Relaxed structures: TlInZnSiTe4

A uniaxial stress strained TlInZnSiTe4 along [100]. Positive strain is tensile. Indices refer to the conventional cell of the ordered crystal (I222). On the tetragonal axes of the simpler crystal in which In and Tl aren't told apart, [100] is of the type <001>. The atoms and the rest of the lattice relaxed, so that the only stress is the imposed one.

TlInZnSiTe4 (I222), relaxed in HSE06 (our DFT code):
{"group": "I222", "cell": {"a": 6.794, "b": 8.505, "c": 8.561}, "sites": [["In", "2c", 0, 0, 0.5], ["Si", "2b", 0, 0.5, 0.5], ["Te", "8k", 0.2317, 0.3355, 0.6639], ["Tl", "2d", 0, 0.5, 0], ["Zn", "2a", 0, 0, 0]]}

TlInZnSiTe4 (I222), relaxed in LDA (GPAW):
{"group": "I222", "cell": {"a": 6.557, "b": 8.146, "c": 8.176}, "sites": [["In", "2c", 0, 0, 0.5], ["Si", "2b", 0, 0.5, 0.5], ["Te", "8k", 0.239, 0.3272, 0.6725], ["Tl", "2d", 0, 0.5, 0], ["Zn", "2a", 0, 0, 0]]}

TlInZnSiTe4 (I222), relaxed in HISS (our DFT code):
{"group": "I222", "cell": {"a": 6.773, "b": 8.491, "c": 8.537}, "sites": [["In", "2c", 0, 0, 0.5], ["Si", "2b", 0, 0.5, 0.5], ["Te", "8k", 0.2319, 0.3365, 0.663], ["Tl", "2d", 0, 0.5, 0], ["Zn", "2a", 0, 0, 0]]}

TlInZnSiTe4 (I222), +0.5% uniaxial strain along [100], relaxed in HSE06 (our DFT code):
{"group": "I222", "cell": {"a": 6.83, "b": 8.496, "c": 8.548}, "sites": [["In", "2c", 0, 0, 0.5], ["Si", "2b", 0, 0.5, 0.5], ["Te", "8k", 0.2315, 0.3357, 0.6637], ["Tl", "2d", 0, 0.5, 0], ["Zn", "2a", 0, 0, 0]]}

TlInZnSiTe4 (I222), +0.5% uniaxial strain along [100], relaxed in PBEsol (our DFT code):
{"group": "I222", "cell": {"a": 6.685, "b": 8.26, "c": 8.294}, "sites": [["In", "2c", 0, 0, 0.5], ["Si", "2b", 0, 0.5, 0.5], ["Te", "8k", 0.2364, 0.3289, 0.6706], ["Tl", "2d", 0, 0.5, 0], ["Zn", "2a", 0, 0, 0]]}

TlInZnSiTe4 (I222), +0.5% uniaxial strain along [100], relaxed in r2SCAN (our DFT code):
{"group": "I222", "cell": {"a": 6.812, "b": 8.499, "c": 8.57}, "sites": [["In", "2c", 0, 0, 0.5], ["Si", "2b", 0, 0.5, 0.5], ["Te", "8k", 0.2337, 0.3354, 0.6637], ["Tl", "2d", 0, 0.5, 0], ["Zn", "2a", 0, 0, 0]]}

TlInZnSiTe4 (I222), +0.5% uniaxial strain along [100], relaxed in LDA (GPAW):
{"group": "I222", "cell": {"a": 6.59, "b": 8.132, "c": 8.165}, "sites": [["In", "2c", 0, 0, 0.5], ["Si", "2b", 0, 0.5, 0.5], ["Te", "8k", 0.2388, 0.3274, 0.6724], ["Tl", "2d", 0, 0.5, 0], ["Zn", "2a", 0, 0, 0]]}

TlInZnSiTe4 (I222), +0.5% uniaxial strain along [100], relaxed in HISS (our DFT code):
{"group": "I222", "cell": {"a": 6.808, "b": 8.48, "c": 8.526}, "sites": [["In", "2c", 0, 0, 0.5], ["Si", "2b", 0, 0.5, 0.5], ["Te", "8k", 0.2318, 0.3366, 0.6628], ["Tl", "2d", 0, 0.5, 0], ["Zn", "2a", 0, 0, 0]]}

TlInZnSiTe4 (I222), +1% uniaxial strain along [100], relaxed in HSE06 (our DFT code):
{"group": "I222", "cell": {"a": 6.864, "b": 8.485, "c": 8.539}, "sites": [["In", "2c", 0, 0, 0.5], ["Si", "2b", 0, 0.5, 0.5], ["Te", "8k", 0.2314, 0.3358, 0.6636], ["Tl", "2d", 0, 0.5, 0], ["Zn", "2a", 0, 0, 0]]}

TlInZnSiTe4 (I222), +1% uniaxial strain along [100], relaxed in PBEsol (our DFT code):
{"group": "I222", "cell": {"a": 6.718, "b": 8.247, "c": 8.283}, "sites": [["In", "2c", 0, 0, 0.5], ["Si", "2b", 0, 0.5, 0.5], ["Te", "8k", 0.2362, 0.329, 0.6705], ["Tl", "2d", 0, 0.5, 0], ["Zn", "2a", 0, 0, 0]]}

TlInZnSiTe4 (I222), +1% uniaxial strain along [100], relaxed in r2SCAN (our DFT code):
{"group": "I222", "cell": {"a": 6.846, "b": 8.488, "c": 8.558}, "sites": [["In", "2c", 0, 0, 0.5], ["Si", "2b", 0, 0.5, 0.5], ["Te", "8k", 0.2335, 0.3356, 0.6636], ["Tl", "2d", 0, 0.5, 0], ["Zn", "2a", 0, 0, 0]]}

TlInZnSiTe4 (I222), +1% uniaxial strain along [100], relaxed in LDA (GPAW):
{"group": "I222", "cell": {"a": 6.623, "b": 8.118, "c": 8.152}, "sites": [["In", "2c", 0, 0, 0.5], ["Si", "2b", 0, 0.5, 0.5], ["Te", "8k", 0.2387, 0.3275, 0.6723], ["Tl", "2d", 0, 0.5, 0], ["Zn", "2a", 0, 0, 0]]}

TlInZnSiTe4 (I222), +1% uniaxial strain along [100], relaxed in HISS (our DFT code):
{"group": "I222", "cell": {"a": 6.841, "b": 8.469, "c": 8.516}, "sites": [["In", "2c", 0, 0, 0.5], ["Si", "2b", 0, 0.5, 0.5], ["Te", "8k", 0.2316, 0.3368, 0.6627], ["Tl", "2d", 0, 0.5, 0], ["Zn", "2a", 0, 0, 0]]}

TlInZnSiTe4 (I222), +1.5% uniaxial strain along [100], relaxed in HSE06 (our DFT code):
{"group": "I222", "cell": {"a": 6.898, "b": 8.475, "c": 8.529}, "sites": [["In", "2c", 0, 0, 0.5], ["Si", "2b", 0, 0.5, 0.5], ["Te", "8k", 0.2312, 0.336, 0.6634], ["Tl", "2d", 0, 0.5, 0], ["Zn", "2a", 0, 0, 0]]}

TlInZnSiTe4 (I222), +1.5% uniaxial strain along [100], relaxed in PBEsol (our DFT code):
{"group": "I222", "cell": {"a": 6.751, "b": 8.233, "c": 8.271}, "sites": [["In", "2c", 0, 0, 0.5], ["Si", "2b", 0, 0.5, 0.5], ["Te", "8k", 0.2361, 0.3292, 0.6704], ["Tl", "2d", 0, 0.5, 0], ["Zn", "2a", 0, 0, 0]]}

TlInZnSiTe4 (I222), +1.5% uniaxial strain along [100], relaxed in r2SCAN (our DFT code):
{"group": "I222", "cell": {"a": 6.88, "b": 8.477, "c": 8.547}, "sites": [["In", "2c", 0, 0, 0.5], ["Si", "2b", 0, 0.5, 0.5], ["Te", "8k", 0.2333, 0.3357, 0.6634], ["Tl", "2d", 0, 0.5, 0], ["Zn", "2a", 0, 0, 0]]}

TlInZnSiTe4 (I222), +1.5% uniaxial strain along [100], relaxed in BEEF-vdW (VASP):
{"group": "I222", "cell": {"a": 7.011, "b": 8.629, "c": 8.698}, "sites": [["In", "2c", 0, 0, 0.5], ["Si", "2b", 0, 0.5, 0.5], ["Te", "8k", 0.2308, 0.3367, 0.6626], ["Tl", "2d", 0, 0.5, 0], ["Zn", "2a", 0, 0, 0]]}

TlInZnSiTe4 (I222), +1.5% uniaxial strain along [100], relaxed in LDA (GPAW):
{"group": "I222", "cell": {"a": 6.655, "b": 8.105, "c": 8.14}, "sites": [["In", "2c", 0, 0, 0.5], ["Si", "2b", 0, 0.5, 0.5], ["Te", "8k", 0.2385, 0.3276, 0.6722], ["Tl", "2d", 0, 0.5, 0], ["Zn", "2a", 0, 0, 0]]}

TlInZnSiTe4 (I222), +1.5% uniaxial strain along [100], relaxed in HISS (our DFT code):
{"group": "I222", "cell": {"a": 6.875, "b": 8.458, "c": 8.506}, "sites": [["In", "2c", 0, 0, 0.5], ["Si", "2b", 0, 0.5, 0.5], ["Te", "8k", 0.2314, 0.3369, 0.6625], ["Tl", "2d", 0, 0.5, 0], ["Zn", "2a", 0, 0, 0]]}

TlInZnSiTe4 (I222), +1.5% uniaxial strain along [100], other dimensions held, relaxed in HSE06 (our DFT code):
{"group": "I222", "cell": {"a": 6.898, "b": 8.507, "c": 8.558}, "sites": [["In", "2c", 0, 0, 0.5], ["Si", "2b", 0, 0.5, 0.5], ["Te", "8k", 0.2311, 0.3365, 0.6629], ["Tl", "2d", 0, 0.5, 0], ["Zn", "2a", 0, 0, 0]]}

TlInZnSiTe4 (I222), +1.5% uniaxial strain along [100], other dimensions held, relaxed in PBEsol (our DFT code):
{"group": "I222", "cell": {"a": 6.751, "b": 8.275, "c": 8.307}, "sites": [["In", "2c", 0, 0, 0.5], ["Si", "2b", 0, 0.5, 0.5], ["Te", "8k", 0.2358, 0.3298, 0.6697], ["Tl", "2d", 0, 0.5, 0], ["Zn", "2a", 0, 0, 0]]}

TlInZnSiTe4 (I222), +1.5% uniaxial strain along [100], other dimensions held, relaxed in r2SCAN (our DFT code):
{"group": "I222", "cell": {"a": 6.88, "b": 8.512, "c": 8.58}, "sites": [["In", "2c", 0, 0, 0.5], ["Si", "2b", 0, 0.5, 0.5], ["Te", "8k", 0.2332, 0.3362, 0.6629], ["Tl", "2d", 0, 0.5, 0], ["Zn", "2a", 0, 0, 0]]}

TlInZnSiTe4 (I222), +1.5% uniaxial strain along [100], other dimensions held, relaxed in LDA (GPAW):
{"group": "I222", "cell": {"a": 6.655, "b": 8.145, "c": 8.179}, "sites": [["In", "2c", 0, 0, 0.5], ["Si", "2b", 0, 0.5, 0.5], ["Te", "8k", 0.2383, 0.3283, 0.6715], ["Tl", "2d", 0, 0.5, 0], ["Zn", "2a", 0, 0, 0]]}

TlInZnSiTe4 (I222), +1.5% uniaxial strain along [100], other dimensions held, relaxed in HISS (our DFT code):
{"group": "I222", "cell": {"a": 6.875, "b": 8.492, "c": 8.535}, "sites": [["In", "2c", 0, 0, 0.5], ["Si", "2b", 0, 0.5, 0.5], ["Te", "8k", 0.2313, 0.3374, 0.6621], ["Tl", "2d", 0, 0.5, 0], ["Zn", "2a", 0, 0, 0]]}
